Relaxed structures: HfAuAl

In HfAuAl, every Hf atom was replaced by Ti, Zr or Nb. Each began in the structure of HfAuAl, and the atoms and the lattice relaxed within its symmetry.

HfAuAl (P-6m2), relaxed in LDA (VASP):
{"group": "P-6m2", "cell": {"a": 4.369, "c": 3.137}, "sites": [["Al", "1f", "2/3", "1/3", 0.5], ["Au", "1d", "1/3", "2/3", 0.5], ["Hf", "1a", 0, 0, 0]]}

HfAuAl (P-6m2), relaxed in GAM (VASP):
{"group": "P-6m2", "cell": {"a": 4.507, "c": 3.109}, "sites": [["Al", "1f", "2/3", "1/3", 0.5], ["Au", "1d", "1/3", "2/3", 0.5], ["Hf", "1a", 0, 0, 0]]}

HfAuAl (P-6m2), relaxed in r2SCAN+rVV10 (our DFT code):
{"group": "P-6m2", "cell": {"a": 4.407, "c": 3.179}, "sites": [["Al", "1f", "2/3", "1/3", 0.5], ["Au", "1d", "1/3", "2/3", 0.5], ["Hf", "1a", 0, 0, 0]]}

HfAuAl (P-6m2), relaxed in HSE06 (our DFT code):
{"group": "P-6m2", "cell": {"a": 4.416, "c": 3.214}, "sites": [["Al", "1f", "2/3", "1/3", 0.5], ["Au", "1d", "1/3", "2/3", 0.5], ["Hf", "1a", 0, 0, 0]]}

HfAuAl (P-6m2), relaxed in rev-vdW-DF2 (CP2K):
{"group": "P-6m2", "cell": {"a": 4.423, "c": 3.191}, "sites": [["Al", "1f", "2/3", "1/3", 0.5], ["Au", "1d", "1/3", "2/3", 0.5], ["Hf", "1a", 0, 0, 0]]}

TiAuAl (P-6m2), relaxed in r2SCAN (our DFT code):
{"group": "P-6m2", "cell": {"a": 4.357, "c": 3.018}, "sites": [["Al", "1f", "2/3", "1/3", 0.5], ["Au", "1d", "1/3", "2/3", 0.5], ["Ti", "1a", 0, 0, 0]]}

TiAuAl (P-6m2), relaxed in PBEsol (our DFT code):
{"group": "P-6m2", "cell": {"a": 4.343, "c": 2.985}, "sites": [["Al", "1f", "2/3", "1/3", 0.5], ["Au", "1d", "1/3", "2/3", 0.5], ["Ti", "1a", 0, 0, 0]]}

TiAuAl (P-6m2), relaxed in LDA (VASP):
{"group": "P-6m2", "cell": {"a": 4.314, "c": 2.956}, "sites": [["Al", "1f", "2/3", "1/3", 0.5], ["Au", "1d", "1/3", "2/3", 0.5], ["Ti", "1a", 0, 0, 0]]}

TiAuAl (P-6m2), relaxed in GAM (VASP):
{"group": "P-6m2", "cell": {"a": 4.451, "c": 2.926}, "sites": [["Al", "1f", "2/3", "1/3", 0.5], ["Au", "1d", "1/3", "2/3", 0.5], ["Ti", "1a", 0, 0, 0]]}

TiAuAl (P-6m2), relaxed in r2SCAN+rVV10 (our DFT code):
{"group": "P-6m2", "cell": {"a": 4.349, "c": 3.001}, "sites": [["Al", "1f", "2/3", "1/3", 0.5], ["Au", "1d", "1/3", "2/3", 0.5], ["Ti", "1a", 0, 0, 0]]}

TiAuAl (P-6m2), relaxed in HSE06 (our DFT code):
{"group": "P-6m2", "cell": {"a": 4.388, "c": 2.949}, "sites": [["Al", "1f", "2/3", "1/3", 0.5], ["Au", "1d", "1/3", "2/3", 0.5], ["Ti", "1a", 0, 0, 0]]}

TiAuAl (P-6m2), relaxed in rev-vdW-DF2 (CP2K):
{"group": "P-6m2", "cell": {"a": 4.371, "c": 3.005}, "sites": [["Al", "1f", "2/3", "1/3", 0.5], ["Au", "1d", "1/3", "2/3", 0.5], ["Ti", "1a", 0, 0, 0]]}

ZrAuAl (P-6m2), relaxed in PBEsol (our DFT code):
{"group": "P-6m2", "cell": {"a": 4.408, "c": 3.222}, "sites": [["Al", "1f", "2/3", "1/3", 0.5], ["Au", "1d", "1/3", "2/3", 0.5], ["Zr", "1a", 0, 0, 0]]}

ZrAuAl (P-6m2), relaxed in LDA (VASP):
{"group": "P-6m2", "cell": {"a": 4.379, "c": 3.205}, "sites": [["Al", "1f", "2/3", "1/3", 0.5], ["Au", "1d", "1/3", "2/3", 0.5], ["Zr", "1a", 0, 0, 0]]}

ZrAuAl (P-6m2), relaxed in GAM (VASP):
{"group": "P-6m2", "cell": {"a": 4.524, "c": 3.151}, "sites": [["Al", "1f", "2/3", "1/3", 0.5], ["Au", "1d", "1/3", "2/3", 0.5], ["Zr", "1a", 0, 0, 0]]}

ZrAuAl (P-6m2), relaxed in r2SCAN+rVV10 (our DFT code):
{"group": "P-6m2", "cell": {"a": 4.415, "c": 3.251}, "sites": [["Al", "1f", "2/3", "1/3", 0.5], ["Au", "1d", "1/3", "2/3", 0.5], ["Zr", "1a", 0, 0, 0]]}

ZrAuAl (P-6m2), relaxed in HSE06 (our DFT code):
{"group": "P-6m2", "cell": {"a": 4.421, "c": 3.263}, "sites": [["Al", "1f", "2/3", "1/3", 0.5], ["Au", "1d", "1/3", "2/3", 0.5], ["Zr", "1a", 0, 0, 0]]}

NbAuAl (P-6m2), relaxed in LDA (VASP):
{"group": "P-6m2", "cell": {"a": 4.345, "c": 2.983}, "sites": [["Al", "1f", "2/3", "1/3", 0.5], ["Au", "1d", "1/3", "2/3", 0.5], ["Nb", "1a", 0, 0, 0]]}

NbAuAl (P-6m2), relaxed in GAM (VASP):
{"group": "P-6m2", "cell": {"a": 4.464, "c": 2.963}, "sites": [["Al", "1f", "2/3", "1/3", 0.5], ["Au", "1d", "1/3", "2/3", 0.5], ["Nb", "1a", 0, 0, 0]]}

NbAuAl (P-6m2), relaxed in r2SCAN+rVV10 (our DFT code):
{"group": "P-6m2", "cell": {"a": 4.377, "c": 3.023}, "sites": [["Al", "1f", "2/3", "1/3", 0.5], ["Au", "1d", "1/3", "2/3", 0.5], ["Nb", "1a", 0, 0, 0]]}

NbAuAl (P-6m2), relaxed in HSE06 (our DFT code):
{"group": "P-6m2", "cell": {"a": 4.368, "c": 3.043}, "sites": [["Al", "1f", "2/3", "1/3", 0.5], ["Au", "1d", "1/3", "2/3", 0.5], ["Nb", "1a", 0, 0, 0]]}

NbAuAl (P-6m2), relaxed in rev-vdW-DF2 (CP2K):
{"group": "P-6m2", "cell": {"a": 4.403, "c": 3.035}, "sites": [["Al", "1f", "2/3", "1/3", 0.5], ["Au", "1d", "1/3", "2/3", 0.5], ["Nb", "1a", 0, 0, 0]]}

NbAuAl (P-6m2), held on the lattice of HfAuAl, relaxed in r2SCAN (our DFT code):
{"group": "P-6m2", "cell": {"a": 4.418, "c": 3.194}, "sites": [["Al", "1f", "2/3", "1/3", 0.5], ["Au", "1d", "1/3", "2/3", 0.5], ["Nb", "1a", 0, 0, 0]]}

NbAuAl (P-6m2), held on the lattice of HfAuAl, relaxed in PBEsol (our DFT code):
{"group": "P-6m2", "cell": {"a": 4.405, "c": 3.161}, "sites": [["Al", "1f", "2/3", "1/3", 0.5], ["Au", "1d", "1/3", "2/3", 0.5], ["Nb", "1a", 0, 0, 0]]}

NbAuAl (P-6m2), held on the lattice of HfAuAl, relaxed in LDA (VASP):
{"group": "P-6m2", "cell": {"a": 4.369, "c": 3.137}, "sites": [["Al", "1f", "2/3", "1/3", 0.5], ["Au", "1d", "1/3", "2/3", 0.5], ["Nb", "1a", 0, 0, 0]]}

NbAuAl (P-6m2), held on the lattice of HfAuAl, relaxed in GAM (VASP):
{"group": "P-6m2", "cell": {"a": 4.507, "c": 3.11}, "sites": [["Al", "1f", "2/3", "1/3", 0.5], ["Au", "1d", "1/3", "2/3", 0.5], ["Nb", "1a", 0, 0, 0]]}

NbAuAl (P-6m2), held on the lattice of HfAuAl, relaxed in r2SCAN+rVV10 (our DFT code):
{"group": "P-6m2", "cell": {"a": 4.407, "c": 3.179}, "sites": [["Al", "1f", "2/3", "1/3", 0.5], ["Au", "1d", "1/3", "2/3", 0.5], ["Nb", "1a", 0, 0, 0]]}

NbAuAl (P-6m2), held on the lattice of HfAuAl, relaxed in HSE06 (our DFT code):
{"group": "P-6m2", "cell": {"a": 4.416, "c": 3.214}, "sites": [["Al", "1f", "2/3", "1/3", 0.5], ["Au", "1d", "1/3", "2/3", 0.5], ["Nb", "1a", 0, 0, 0]]}

NbAuAl (P-6m2), held on the lattice of HfAuAl, relaxed in rev-vdW-DF2 (CP2K):
{"group": "P-6m2", "cell": {"a": 4.423, "c": 3.191}, "sites": [["Al", "1f", "2/3", "1/3", 0.5], ["Au", "1d", "1/3", "2/3", 0.5], ["Nb", "1a", 0, 0, 0]]}
